Relaxed point defects in K3CaMg5Al3P8 (P1)

Each is one defect in a periodic cell, named by the atoms that it adds and removes. Nearby atoms may have rearranged, and its site needn't be the most stable one. Unless it was free, the lattice is the bulk crystal's, which may come from another functional.

Mg in place of one P atom (Al9Ca3K9Mg16P23, charge +5), relaxed in r2SCAN:
60
Lattice="-7.2421 -0.0698 7.5441 -7.2466 8.3544 -0.0098 -7.1628 -8.3218 -7.4639" pbc="T T T"
P -10.095 -1.101 -5.462
P -10.208 -5.209 -5.317
Mg -10.982 1.091 -4.755
Mg -11.413 -3.103 -4.611
Mg -14.809 -0.805 -4.573
Mg -7.957 -4.753 -4.541
Al -6.65 1.21 -2.866
Al -10.254 3.331 -2.926
Al -10.27 -5.208 -2.81
Mg -10.201 -1.006 -2.785
Mg -6.492 -2.973 -2.717
Mg -17.307 -0.778 -2.695
Mg -13.681 -3.09 -2.611
Al -13.814 1.276 -2.383
P -11.497 1.272 -2.316
P -7.75 -0.839 -2.215
P -11.46 -7.149 -2.087
P -7.883 -5.156 -2.082
P -14.836 -0.789 -2.083
P -7.918 3.211 -2.139
P -11.229 -3.19 -2.003
P -4.035 -3.09 -2.049
Ca -8.995 5.306 -0.214
K -19.711 -1.14 -0.065
K -5.404 -0.912 -0.06
K -1.895 1.095 -0.077
K -9.021 1.115 -0.025
K -5.471 3.163 0.007
K -12.668 -5.167 0.083
K -12.516 -0.947 0.078
K -16.277 1.131 0.081
K -12.637 3.216 0.076
Ca -16.228 -3.172 0.212
Ca -9.09 -3.041 0.151
P -14.08 5.333 2.026
P -13.906 -2.966 2.109
P -10.085 -0.997 2.092
P -10 7.214 2.086
P -17.534 3.256 2.15
P -10.179 3.325 2.164
P -6.87 5.274 2.205
P -6.622 0.847 2.28
P -13.929 0.997 2.279
Mg -11.735 5.369 2.594
Mg -11.449 -2.992 2.832
Mg -11.453 1.026 2.777
Mg -4.193 0.963 2.789
Mg -7.739 2.924 2.761
Mg -15.12 3.155 2.782
Al -7.868 -1.065 2.87
Al -15.046 -1.027 2.889
Al -9.178 5.226 3.224
Mg -13.837 5.203 4.642
Mg -10.221 -0.966 4.706
Al -6.605 1.047 4.691
Al -10.257 3.031 4.666
P -11.037 5.2 5.209
P -11.535 1.179 5.335
P -7.732 -0.98 5.361
P -7.94 3.095 5.377

Mg in place of one P atom (Al9Ca3K9Mg16P23, charge -3), relaxed in r2SCAN:
60
Lattice="-7.2421 -0.0698 7.5441 -7.2466 8.3544 -0.0098 -7.1628 -8.3218 -7.4639" pbc="T T T"
P -10.057 -1.086 -5.402
P -10.26 -5.143 -5.307
P -13.923 0.973 -5.187
Mg -7.85 -5.176 -4.672
Mg -11.416 0.995 -4.747
Mg -11.442 -3.072 -4.628
Al -15.064 -1.063 -4.624
Al -6.67 1.136 -2.86
Al -10.307 3.138 -2.92
Al -10.209 -5.203 -2.828
Mg -6.566 -3.16 -2.771
Mg -17.465 -1.013 -2.752
Mg -10.193 -1.016 -2.767
Al -13.863 1.126 -2.797
Mg -13.797 -3.121 -2.689
P -7.721 -0.963 -2.202
P -11.503 1.148 -2.182
P -8.008 3.026 -2.16
P -11.379 -7.14 -2.13
P -7.891 -5.224 -2.073
P -4.131 -3.265 -2.108
P -14.969 -0.916 -2.145
P -15.161 -5.156 -1.987
P -11.254 -3.211 -1.992
K -12.626 -1.027 0.018
K -5.341 -1.01 0.002
K -16.265 1.039 0.034
K -5.589 3.18 0.031
K -12.732 -5.336 0.067
Ca -16.302 -3.229 0.099
K -19.685 -1.044 0.103
K -9.005 1.013 0.057
K -1.988 1.165 0.057
K -12.689 3.082 0.061
Ca -9.117 5.168 0.12
Ca -9.032 -3.134 0.206
P -10.13 -1.166 2.008
P -13.985 5.256 2.037
P -13.965 -3.092 2.11
P -10.163 7.228 2.132
P -17.538 3.099 2.158
P -10.283 3.117 2.19
P -6.741 5.298 2.181
P -13.939 0.895 2.279
P -6.717 0.923 2.309
Mg -11.472 -3.132 2.805
Mg -11.42 0.921 2.766
Mg -4.254 0.989 2.795
Mg -15.11 3.117 2.805
Mg -11.533 5.209 2.832
Al -15.047 -1.128 2.894
Mg -7.861 3.102 2.891
Al -7.865 -1.122 3.08
Mg -10.264 -1.083 4.747
Al -10.29 3.1 4.655
Al -6.668 0.996 4.801
Mg -13.894 5.129 4.798
P -11.603 1.138 5.317
P -11.326 5.063 5.478
Mg -7.835 -1.063 5.878

Mg in place of one P atom (Al9Ca3K9Mg16P23, charge +2, atomic moments summing to 0.4 μB), loosely relaxed in r2SCAN:
60
Lattice="-7.2421 -0.0698 7.5441 -7.2466 8.3544 -0.0098 -7.1628 -8.3218 -7.4639" pbc="T T T"
P -10.122 -1.009 -5.416
P -10.147 -5.183 -5.314
Mg -11.375 -3.071 -4.658
Mg -14.698 -0.511 -4.667
Mg -11.49 1.09 -4.7
Mg -7.738 -5.174 -4.603
Al -10.289 3.241 -2.903
Al -10.208 -5.167 -2.844
Mg -6.561 -3.047 -2.751
Mg -10.202 -0.939 -2.787
Al -6.616 1.197 -2.848
Mg -13.72 -3.053 -2.689
Mg -17.341 -0.91 -2.712
Al -13.826 1.228 -2.593
P -7.73 -0.854 -2.195
P -11.484 1.249 -2.156
P -11.425 -7.148 -2.139
P -4.055 -3.117 -2.07
P -14.89 -0.852 -2.073
P -7.949 3.171 -2.121
P -7.891 -5.169 -2.028
P -11.229 -3.165 -2.03
Ca -9.011 5.317 -0.218
K -1.847 1.133 -0.082
K -12.654 -5.17 0.041
K -19.743 -1.013 -0.032
K -5.381 -0.954 -0.044
K -9.012 1.106 0.009
K -5.438 3.154 0.014
Ca -9.09 -3.102 0.141
K -12.571 -0.967 0.072
K -16.285 1.098 0.095
K -12.667 3.199 0.079
Ca -16.235 -3.105 0.221
P -10.018 7.241 2.025
P -10.087 -1.027 2.086
P -14.054 5.304 2.072
P -6.746 5.353 2.057
P -13.956 -3.038 2.155
P -17.586 3.174 2.194
P -10.138 3.374 2.17
P -6.623 0.853 2.284
P -13.907 0.982 2.305
Mg -11.668 5.37 2.745
Mg -11.468 -3.037 2.826
Mg -4.153 0.986 2.765
Mg -11.396 1.077 2.765
Mg -7.674 3.004 2.773
Mg -15.158 3.13 2.813
Al -7.859 -1.088 2.876
Al -15.065 -1.041 2.906
Al -8.939 5.39 3.093
Mg -10.249 -0.971 4.699
Al -6.601 1.055 4.698
Al -10.232 3.195 4.654
Mg -13.845 5.171 4.733
P -7.762 -0.981 5.349
P -11.495 1.221 5.313
P -7.891 3.089 5.365
P -11.308 5.183 5.399

Mg in place of one P atom (Al9Ca3K9Mg16P23, charge +4, atomic moments summing to 0.2 μB), relaxed in r2SCAN:
60
Lattice="-7.2421 -0.0698 7.5441 -7.2466 8.3544 -0.0098 -7.1628 -8.3218 -7.4639" pbc="T T T"
P -10.115 -1.058 -5.437
P -10.186 -5.187 -5.32
Mg -11.236 1.085 -4.728
Mg -7.845 -4.975 -4.579
Mg -11.398 -3.082 -4.617
Mg -14.75 -0.656 -4.621
Al -6.636 1.201 -2.854
Al -10.27 3.292 -2.911
Al -10.238 -5.183 -2.831
Mg -10.197 -0.972 -2.78
Mg -6.529 -3.018 -2.73
Mg -17.316 -0.773 -2.71
Mg -13.678 -3.076 -2.629
Al -13.823 1.226 -2.497
P -7.738 -0.849 -2.202
P -11.49 1.255 -2.231
P -11.455 -7.129 -2.111
P -7.885 -5.186 -2.067
P -14.875 -0.847 -2.067
P -7.917 3.202 -2.131
P -11.221 -3.177 -2.005
P -4.046 -3.105 -2.049
Ca -9.003 5.307 -0.209
K -19.724 -1.093 -0.052
K -5.396 -0.924 -0.062
K -1.848 1.102 -0.068
K -9.016 1.113 -0.014
K -5.445 3.186 -0.001
K -12.661 -5.17 0.073
K -12.547 -0.959 0.083
K -16.285 1.116 0.101
K -12.664 3.188 0.073
Ca -16.214 -3.131 0.244
Ca -9.098 -3.064 0.151
P -14.081 5.318 2.033
P -13.93 -3.004 2.141
P -10.089 -1.008 2.092
P -10.008 7.229 2.068
P -17.563 3.217 2.18
P -10.157 3.356 2.17
P -6.854 5.315 2.184
P -6.628 0.857 2.269
P -13.921 0.984 2.296
Mg -11.72 5.381 2.603
Mg -11.46 -3.012 2.836
Mg -11.436 1.04 2.777
Mg -4.185 0.988 2.767
Mg -7.712 2.966 2.758
Mg -15.142 3.135 2.795
Al -7.865 -1.069 2.862
Al -15.06 -1.037 2.904
Al -9.124 5.305 3.209
Mg -13.828 5.194 4.648
Mg -10.223 -0.978 4.707
Al -6.603 1.056 4.679
Al -10.241 3.06 4.659
P -11.057 5.209 5.22
P -7.727 -0.98 5.346
P -11.514 1.187 5.335
P -7.927 3.1 5.37

Mg in place of one P atom (Al9Ca3K9Mg16P23, charge -2, atomic moments summing to 0.3 μB), relaxed in r2SCAN:
60
Lattice="-7.2421 -0.0698 7.5441 -7.2466 8.3544 -0.0098 -7.1628 -8.3218 -7.4639" pbc="T T T"
P -10.054 -1.084 -5.398
P -10.254 -5.145 -5.314
P -13.92 0.97 -5.19
Mg -7.847 -5.182 -4.672
Mg -11.415 0.993 -4.742
Mg -11.438 -3.072 -4.632
Al -15.055 -1.062 -4.626
Al -6.648 1.1 -2.852
Al -10.294 3.128 -2.916
Al -10.209 -5.196 -2.838
Mg -6.56 -3.165 -2.767
Mg -17.45 -1.003 -2.759
Mg -10.192 -1.015 -2.762
Al -13.86 1.122 -2.798
Mg -13.792 -3.118 -2.696
P -7.715 -0.975 -2.19
P -14.969 -0.921 -2.15
P -11.504 1.153 -2.173
P -11.378 -7.135 -2.135
P -7.891 -5.233 -2.069
P -4.105 -3.262 -2.097
P -7.988 2.999 -2.143
P -15.187 -5.137 -1.988
P -11.257 -3.212 -1.992
K -12.641 -1.026 0.009
K -5.365 -1.011 0.018
K -16.263 1.031 0.039
K -5.568 3.156 0.042
K -12.728 -5.331 0.076
Ca -16.298 -3.214 0.126
K -19.676 -1.034 0.118
K -9.016 1.008 0.054
K -1.957 1.162 0.053
K -12.707 3.097 0.067
Ca -9.044 -3.142 0.202
Ca -9.106 5.153 0.171
P -10.16 -1.162 1.987
P -13.965 -3.097 2.116
P -14.002 5.274 2.105
P -10.156 7.235 2.112
P -17.531 3.093 2.162
P -10.293 3.134 2.184
P -6.74 5.297 2.17
P -13.936 0.889 2.288
P -6.724 0.931 2.325
Mg -11.424 0.936 2.75
Mg -11.482 -3.155 2.79
Mg -4.245 0.995 2.784
Mg -15.116 3.093 2.816
Mg -11.536 5.232 2.839
Al -15.049 -1.135 2.902
Mg -7.873 3.121 2.888
Al -7.917 -1.091 3.022
Al -10.31 3.12 4.646
Mg -10.279 -1.129 4.668
Al -6.645 1.069 4.806
Mg -13.925 5.068 4.799
P -11.555 1.114 5.318
P -11.358 5.091 5.475
Mg -7.805 -1.047 5.851

Al in place of one K atom (Al10Ca3K8Mg15P24, charge +2), loosely relaxed in r2SCAN:
60
Lattice="-7.2421 -0.0698 7.5441 -7.2466 8.3544 -0.0098 -7.1628 -8.3218 -7.4639" pbc="T T T"
P -9.97 -0.959 -5.506
P -10.252 -5.118 -5.351
P -13.995 0.972 -5.164
Mg -7.885 -5.186 -4.661
Mg -11.478 -3.071 -4.718
Al -15.081 -1.072 -4.592
Mg -11.612 0.975 -4.644
Al -10.271 -5.207 -2.869
Mg -6.53 -3.24 -2.751
Mg -13.799 -3.137 -2.77
Al -6.676 1.134 -2.799
Al -10.248 3.059 -2.794
Mg -10.19 -0.972 -2.717
Mg -17.454 -0.949 -2.735
Al -13.966 1.094 -2.736
P -11.496 -7.155 -2.158
P -7.706 -0.971 -2.208
P -4.021 -3.266 -2.146
P -11.274 -3.175 -2.099
P -15.001 -0.977 -2.116
P -11.531 1.142 -2.143
P -7.929 3.11 -2.113
P -7.968 -5.277 -2.01
K -12.701 -5.3 0.047
Ca -16.238 -3.197 -0.027
Ca -9.014 -3.213 0.022
K -12.638 -1.063 -0.009
K -19.841 -0.956 0.011
K -5.348 -0.996 -0.024
K -9.024 1.031 0.026
K -1.878 1.073 -0.034
K -12.736 3.117 0.043
K -5.475 3.118 0.014
Ca -9.096 5.236 0.157
Al -16.257 1.004 1.527
P -10.097 -1.194 2.012
P -13.905 -3.15 2.125
P -17.417 2.928 2.114
P -10.308 3.157 2.108
P -13.958 5.335 2.07
P -6.762 5.336 2.052
P -10.139 7.258 2.054
P -14.039 0.91 2.23
P -6.726 0.942 2.256
Mg -11.364 0.95 2.662
Mg -4.227 0.998 2.728
Mg -11.427 -3.172 2.798
Al -7.845 -1.076 2.847
Mg -7.89 3.143 2.772
Mg -11.482 5.269 2.794
Mg -15.024 3.283 2.912
Al -14.959 -1.246 2.953
Al -10.322 3.127 4.571
Mg -10.24 -1.084 4.662
Al -6.665 1.094 4.655
Mg -13.81 5.243 4.774
P -11.571 1.103 5.202
P -7.794 -0.963 5.306
P -8 3.078 5.379
P -11.335 5.111 5.445

Al in place of one K atom (Al10Ca3K8Mg15P24, charge +1, atomic moments summing to 0.4 μB), relaxed in r2SCAN:
60
Lattice="-7.2421 -0.0698 7.5441 -7.2466 8.3544 -0.0098 -7.1628 -8.3218 -7.4639" pbc="T T T"
P -9.987 -0.976 -5.478
P -10.249 -5.128 -5.347
P -13.967 0.973 -5.168
Mg -7.87 -5.177 -4.663
Mg -11.45 -3.051 -4.721
Mg -11.544 0.981 -4.672
Al -15.065 -1.07 -4.598
Al -10.264 -5.205 -2.863
Mg -6.539 -3.211 -2.754
Mg -13.789 -3.142 -2.763
Al -6.671 1.131 -2.811
Al -10.255 3.079 -2.835
Mg -10.19 -0.978 -2.746
Mg -17.44 -0.949 -2.726
Al -13.944 1.102 -2.745
P -11.496 -7.158 -2.158
P -7.712 -0.966 -2.192
P -4.029 -3.254 -2.117
P -11.272 -3.182 -2.082
P -14.986 -0.975 -2.127
P -11.527 1.149 -2.15
P -7.936 3.115 -2.099
P -7.957 -5.264 -2.031
Ca -16.242 -3.162 0.027
K -19.824 -0.963 0.02
K -12.64 -1.043 0.003
K -5.364 -1.006 -0.013
K -9.043 1.024 0.023
K -1.864 1.068 -0.024
K -5.48 3.118 0.019
K -12.692 -5.287 0.06
Ca -9.037 -3.239 0.053
K -12.753 3.097 0.052
Ca -9.102 5.218 0.147
Al -16.254 1.015 1.139
P -10.102 -1.184 2.036
P -13.917 -3.119 2.133
P -17.432 2.962 2.137
P -10.311 3.148 2.126
P -13.969 5.315 2.093
P -6.758 5.326 2.056
P -10.135 7.252 2.059
P -14.027 0.911 2.272
P -6.729 0.936 2.259
Mg -11.414 0.947 2.688
Mg -4.226 0.995 2.732
Mg -11.424 -3.188 2.802
Mg -7.894 3.14 2.78
Mg -11.485 5.264 2.803
Al -7.851 -1.086 2.854
Mg -15.049 3.221 2.902
Al -14.994 -1.2 2.951
Al -10.321 3.119 4.589
Mg -10.245 -1.081 4.677
Al -6.664 1.09 4.659
Mg -13.821 5.217 4.774
P -11.561 1.105 5.244
P -7.787 -0.969 5.313
P -7.995 3.074 5.386
P -11.332 5.112 5.45

Al in place of one Ca atom (Al10Ca2K9Mg15P24, charge +1), relaxed in r2SCAN:
60
Lattice="-7.2421 -0.0698 7.5441 -7.2466 8.3544 -0.0098 -7.1628 -8.3218 -7.4639" pbc="T T T"
P -10.052 -1.052 -5.505
P -10.237 -5.158 -5.407
P -13.882 0.958 -5.303
Mg -11.454 -3.063 -4.752
Mg -11.412 0.963 -4.796
Mg -7.833 -5.208 -4.739
Al -15.039 -1.062 -4.69
Al -10.241 -5.165 -2.916
Al -13.875 1.119 -2.899
Al -6.606 1.066 -2.858
Mg -13.783 -3.138 -2.818
Mg -10.2 -1.051 -2.827
Mg -17.427 -0.992 -2.807
Al -10.273 3.18 -2.777
Mg -6.726 -3.164 -2.694
P -7.738 -0.905 -2.256
P -11.496 1.18 -2.257
P -11.46 -7.167 -2.19
P -7.92 -5.316 -2.177
P -11.325 -3.207 -2.161
P -14.955 -0.947 -2.235
P -7.94 3.088 -2.064
P -4.116 -3.21 -1.989
K -12.568 -1.082 -0.056
K -12.608 -5.177 0.028
K -19.783 -1.014 0.005
K -5.489 -1.015 -0.007
K -9.069 0.927 -0.007
K -16.263 1.093 -0.024
K -1.829 1.073 -0.021
K -12.825 3.074 0.016
K -5.488 3.091 0.015
Ca -16.282 -3.199 0.152
Ca -9.129 5.157 0.169
Al -9.081 -3.195 1.617
P -6.79 5.297 1.983
P -10.162 7.227 2.006
P -13.975 -3.077 2.112
P -10.327 3.1 2.116
P -10.07 -1.208 2.172
P -17.466 3.235 2.228
P -14.084 5.289 2.154
P -13.909 0.893 2.255
P -6.718 0.951 2.279
Mg -4.194 0.995 2.703
Mg -11.463 0.968 2.763
Mg -7.909 3.149 2.772
Mg -11.446 5.215 2.809
Al -15.066 -1.111 2.865
Mg -15.044 2.979 2.949
Mg -11.649 -3.125 2.989
Al -7.789 -0.987 2.999
Al -10.296 3.086 4.601
Al -6.629 1.136 4.696
Mg -10.228 -1.1 4.856
Mg -13.867 5.153 4.868
P -11.507 1.09 5.306
P -7.742 -0.96 5.371
P -7.981 3.084 5.376
P -11.345 5.087 5.396

Al in place of one Mg atom (Al19Ca6K18Mg29P48, charge +1), relaxed in r2SCAN:
120
Lattice="7.2217 -8.4118 7.5305 7.2126 8.4366 -7.5774 -0.0837 16.6763 7.4541" pbc="T T T"
P 7.841 9.37 -5.264
Mg 6.565 11.589 -4.77
Al 6.618 7.325 -4.697
Mg 4.19 7.389 -2.86
Al 7.727 9.521 -2.854
Mg 7.834 5.235 -2.81
Mg 7.795 13.63 -2.839
P 10.115 9.562 -2.345
P 6.624 15.822 -2.282
P 6.666 7.451 -2.246
P 6.452 11.5 -2.17
P 6.468 3.144 -2.129
P 3.121 5.185 -2.097
P 10.338 5.183 -2.096
K 8.972 15.764 -0.096
K 5.306 17.797 -0.078
K 5.358 1.059 -0.013
K 12.619 1.078 -0.038
K 1.712 3.128 0.018
K 8.927 3.124 0.014
Ca 5.334 5.21 0.042
K 9.003 7.376 -0.049
K 5.325 9.419 -0.033
K 8.893 11.49 -0.024
Ca 12.545 5.191 0.093
Ca 5.284 13.571 0.084
P 11.593 -1.082 2.04
P 4.301 7.203 2.023
P 11.517 7.257 1.999
P 7.637 13.697 2.023
P 4.273 15.622 1.994
P 7.618 22.052 1.993
P 4.257 -0.995 2.135
P 11.379 3.162 2.106
P 0.456 5.317 2.086
P 7.647 5.3 2.052
P 4.093 11.519 2.099
P 11.313 11.544 2.067
P 4.056 3.035 2.199
P 7.671 9.308 2.226
P 7.645 17.691 2.203
P 7.715 0.97 2.265
Mg 10.156 17.747 2.631
Mg 10.227 0.992 2.702
Mg 10.155 5.256 2.748
Mg 2.964 9.325 2.692
Mg 10.181 9.357 2.672
Mg 6.502 11.523 2.747
Mg 2.906 13.626 2.74
Mg 10.125 13.648 2.715
Mg 6.463 19.888 2.714
Mg 2.95 -3.084 2.824
Mg 10.178 -3.066 2.774
Al 2.999 0.973 2.817
Mg 6.517 3.138 2.793
Mg 2.919 5.228 2.79
Al 6.552 7.276 2.814
Al 13.767 7.307 2.794
Al 6.524 15.66 2.783
Al 6.576 -1.02 2.876
Al 11.309 11.508 4.537
Al 4.054 19.867 4.522
Al 11.29 19.882 4.505
Al 11.342 3.133 4.57
Mg 11.372 7.337 4.639
Al 0.522 9.447 4.65
Al 7.739 9.458 4.626
Al 4.093 11.488 4.563
Mg 4.132 15.696 4.621
Mg 11.352 15.712 4.6
Al 7.714 17.829 4.597
Mg 7.827 -3.155 4.737
Al 7.779 1.104 4.668
Al 4.138 3.141 4.653
Mg 7.808 5.196 4.706
Mg 4.165 7.316 4.667
Mg 7.779 13.563 4.668
Mg 4.206 -1.073 4.755
P 10.09 9.525 5.245
P 6.606 15.766 5.245
P 2.845 17.883 5.233
P 10.069 17.901 5.208
P 6.67 -0.95 5.319
P 10.124 1.156 5.278
P 6.636 7.394 5.267
P 2.876 9.501 5.265
P 6.423 11.449 5.349
P 13.64 11.463 5.326
P 6.487 -5.27 5.413
P 6.454 3.085 5.397
P 3.096 5.111 5.446
P 10.321 5.121 5.402
P 3.074 13.485 5.401
P 10.291 13.502 5.373
K 1.739 15.688 7.433
K 8.967 15.71 7.416
K 9.014 -1.038 7.492
K 5.345 1.001 7.523
K 8.898 3.079 7.534
K 8.982 7.335 7.454
K 5.313 9.376 7.476
K 1.651 11.43 7.515
K 8.86 11.459 7.496
Ca 5.27 13.502 7.536
Ca 12.488 13.518 7.541
Ca 5.304 5.157 7.647
P 4.277 7.21 9.546
P 7.574 13.69 9.544
P 7.643 5.279 9.58
P 4.074 11.515 9.611
P 11.278 11.503 9.59
P 7.651 9.277 9.748
P 7.679 0.894 9.783
Mg 10.157 9.307 10.184
Mg 6.508 3.104 10.302
Al 6.53 7.246 10.333
Mg 6.48 11.485 10.261
Al 7.716 9.409 12.142
Mg 7.779 5.143 12.222
P 6.614 7.349 12.789

Ca in place of one K atom (Al18Ca7K17Mg30P48, charge +1), relaxed in r2SCAN:
120
Lattice="7.2217 -8.4118 7.5305 7.2126 8.4366 -7.5774 -0.0837 16.6763 7.4541" pbc="T T T"
P 7.685 9.363 -5.303
Mg 6.531 11.583 -4.787
Al 6.573 7.334 -4.698
Mg 4.173 7.394 -2.876
Al 7.75 9.513 -2.907
Mg 7.817 13.615 -2.878
Mg 7.846 5.248 -2.794
P 10.121 9.582 -2.325
P 6.645 15.814 -2.287
P 10.371 5.219 -2.164
P 6.65 7.447 -2.243
P 6.449 11.507 -2.186
P 3.12 5.183 -2.088
P 6.456 3.093 -2.024
K 9.03 7.419 -0.081
K 5.322 9.439 -0.061
K 8.988 15.739 -0.097
K 5.313 17.78 -0.064
Ca 5.363 1.072 0.023
K 12.588 1.066 -0.042
K 1.684 3.138 0.022
K 8.967 3.18 -0.015
K 8.895 11.517 -0.036
Ca 5.343 5.241 0.055
Ca 12.538 5.2 0.083
Ca 5.286 13.564 0.069
P 4.366 -1.051 1.927
P 11.553 -1.112 2.027
P 4.172 3.109 2
P 7.687 5.36 2.03
P 4.31 7.247 2.002
P 11.538 7.272 1.992
P 4.276 15.614 2.037
P 7.601 22.032 2.031
P 7.674 0.97 2.117
P 11.349 3.184 2.084
P 0.46 5.314 2.059
P 4.103 11.525 2.093
P 11.314 11.547 2.063
P 7.631 13.724 2.075
P 7.681 9.337 2.223
P 7.65 17.678 2.25
Mg 10.207 0.997 2.64
Mg 10.168 17.728 2.643
Mg 2.962 0.983 2.684
Mg 6.561 3.201 2.723
Mg 2.958 5.232 2.712
Mg 10.165 5.289 2.74
Mg 2.969 9.338 2.686
Mg 10.19 9.358 2.664
Mg 2.9 13.611 2.747
Mg 10.123 13.643 2.731
Mg 2.978 -3.081 2.762
Mg 10.187 -3.098 2.787
Al 6.607 -1.076 2.777
Al 6.56 7.309 2.8
Al 13.785 7.304 2.783
Mg 6.507 11.535 2.76
Al 6.509 15.673 2.83
Mg 6.47 19.864 2.764
Al 4.148 3.097 4.541
Al 11.338 3.142 4.546
Al 11.309 11.501 4.535
Al 11.29 19.881 4.487
Mg 4.21 -1.007 4.644
Al 7.749 1.11 4.574
Mg 4.168 7.31 4.637
Mg 11.394 7.338 4.634
Al 0.529 9.441 4.645
Al 7.75 9.461 4.623
Al 4.093 11.475 4.563
Mg 11.358 15.702 4.614
Al 7.727 17.816 4.643
Al 4.057 19.861 4.571
Mg 7.835 -3.164 4.714
Mg 7.819 5.213 4.681
Mg 7.771 13.57 4.711
Mg 4.12 15.657 4.664
P 6.673 -0.943 5.22
P 10.086 1.162 5.208
P 10.101 9.516 5.242
P 10.073 17.897 5.221
P 6.462 3.078 5.315
P 6.64 7.401 5.26
P 2.881 9.491 5.266
P 13.636 11.45 5.329
P 2.894 17.861 5.334
P 6.487 -5.274 5.419
P 3.122 5.081 5.366
P 10.324 5.129 5.399
P 6.423 11.446 5.363
P 3.062 13.457 5.408
P 10.292 13.493 5.384
P 6.574 15.799 5.355
K 8.992 15.672 7.412
K 8.996 -1.017 7.462
K 5.356 1.008 7.485
K 8.895 3.07 7.51
K 8.995 7.337 7.463
K 5.334 9.356 7.485
K 1.642 11.403 7.527
K 8.889 11.417 7.508
Ca 5.288 13.483 7.541
K 1.703 15.643 7.451
Ca 5.294 5.145 7.628
Ca 12.485 13.504 7.56
P 7.623 13.627 9.523
P 7.642 5.269 9.576
P 4.288 7.196 9.557
P 4.085 11.483 9.603
P 11.297 11.468 9.644
P 7.686 0.896 9.776
P 7.687 9.256 9.803
Mg 10.184 9.287 10.243
Mg 6.507 3.095 10.297
Mg 6.492 11.458 10.268
Al 6.539 7.23 10.35
Mg 7.776 5.119 12.222
Al 7.719 9.393 12.196
P 6.616 7.326 12.807

K in place of one Ca atom (Al18Ca5K19Mg30P48, charge -1), relaxed in r2SCAN:
120
Lattice="7.2217 -8.4118 7.5305 7.2126 8.4366 -7.5774 -0.0837 16.6763 7.4541" pbc="T T T"
P 7.717 9.403 -5.327
Al 6.587 7.374 -4.756
Mg 6.546 11.593 -4.778
Mg 7.813 5.245 -2.863
Mg 4.186 7.354 -2.908
Al 7.77 9.511 -2.917
Mg 7.827 13.611 -2.844
P 6.507 3.09 -2.251
P 6.668 7.472 -2.328
P 6.653 15.822 -2.279
P 3.052 5.17 -2.242
P 10.097 9.537 -2.225
P 6.461 11.494 -2.168
P 10.331 5.178 -2.123
K 12.591 1.096 -0.051
K 8.988 15.737 -0.099
K 5.32 17.783 -0.098
K 5.362 1.127 -0.012
K 1.775 3.174 0.016
K 8.885 3.167 0.013
K 5.391 5.23 -0.033
K 8.959 7.341 -0.043
K 5.349 9.373 -0.036
K 8.889 11.477 -0.013
Ca 12.542 5.212 0.086
Ca 5.299 13.541 0.072
P 7.613 22.075 1.944
P 11.553 -1.088 1.98
P 11.538 7.262 2.02
P 7.643 13.682 2.024
P 4.284 15.623 1.983
P 4.331 -1.105 2.056
P 11.356 3.181 2.109
P 0.476 5.324 2.089
P 4.293 7.308 2.147
P 4.103 11.534 2.112
P 11.318 11.535 2.076
P 7.669 17.659 2.137
P 4.108 3.118 2.238
P 7.743 5.339 2.192
P 7.701 0.978 2.269
P 7.678 9.31 2.255
Mg 10.162 17.719 2.618
Mg 6.489 19.875 2.648
Mg 10.213 0.996 2.689
Mg 10.182 9.347 2.675
Mg 2.973 9.356 2.742
Mg 2.915 13.636 2.739
Mg 10.129 13.637 2.713
Mg 2.963 -3.096 2.794
Al 6.58 -1.054 2.832
Mg 2.99 0.967 2.765
Mg 6.519 3.208 2.815
Mg 2.992 5.264 2.797
Mg 10.182 5.275 2.806
Al 13.791 7.304 2.797
Mg 6.509 11.51 2.759
Al 6.534 15.652 2.763
Al 6.55 7.272 2.869
Al 11.311 11.503 4.537
Al 7.711 17.822 4.536
Al 4.074 19.881 4.465
Al 11.28 19.874 4.493
Al 4.108 3.093 4.644
Al 11.359 3.127 4.582
Al 7.736 9.444 4.649
Al 4.095 11.505 4.577
Mg 4.14 15.711 4.617
Mg 11.352 15.712 4.603
Mg 7.815 -3.165 4.672
Mg 4.194 -1.052 4.706
Al 7.772 1.105 4.668
Mg 4.158 7.342 4.71
Mg 11.402 7.335 4.657
Al 0.527 9.456 4.663
Mg 7.775 13.564 4.668
Mg 7.842 5.196 4.76
P 6.609 15.77 5.217
P 2.855 17.894 5.205
P 10.057 17.896 5.193
P 6.671 -0.966 5.295
P 10.135 1.143 5.268
P 6.643 7.399 5.339
P 2.862 9.542 5.317
P 10.098 9.518 5.253
P 13.639 11.473 5.328
P 6.483 -5.278 5.397
P 6.458 3.073 5.436
P 6.425 11.453 5.361
P 3.075 13.504 5.395
P 10.289 13.497 5.367
P 3.106 5.106 5.484
P 10.368 5.12 5.463
K 1.748 15.718 7.432
K 8.943 15.731 7.398
K 9.073 -1.072 7.484
K 5.348 0.98 7.519
K 8.916 3.05 7.543
K 9.002 7.328 7.468
K 5.314 9.378 7.484
K 8.862 11.446 7.474
K 1.65 11.457 7.513
Ca 12.482 13.524 7.547
Ca 5.306 5.133 7.6
Ca 5.261 13.53 7.575
P 4.291 7.19 9.546
P 11.298 11.489 9.521
P 7.578 13.654 9.479
P 7.65 5.275 9.582
P 4.064 11.476 9.605
P 7.659 9.27 9.737
P 7.693 0.901 9.796
Mg 10.172 9.314 10.163
Mg 6.473 11.473 10.243
Mg 10.073 13.587 10.166
Mg 6.512 3.101 10.301
Al 6.538 7.24 10.332
Al 7.725 9.415 12.134
Mg 7.786 5.148 12.223
P 6.616 7.353 12.785
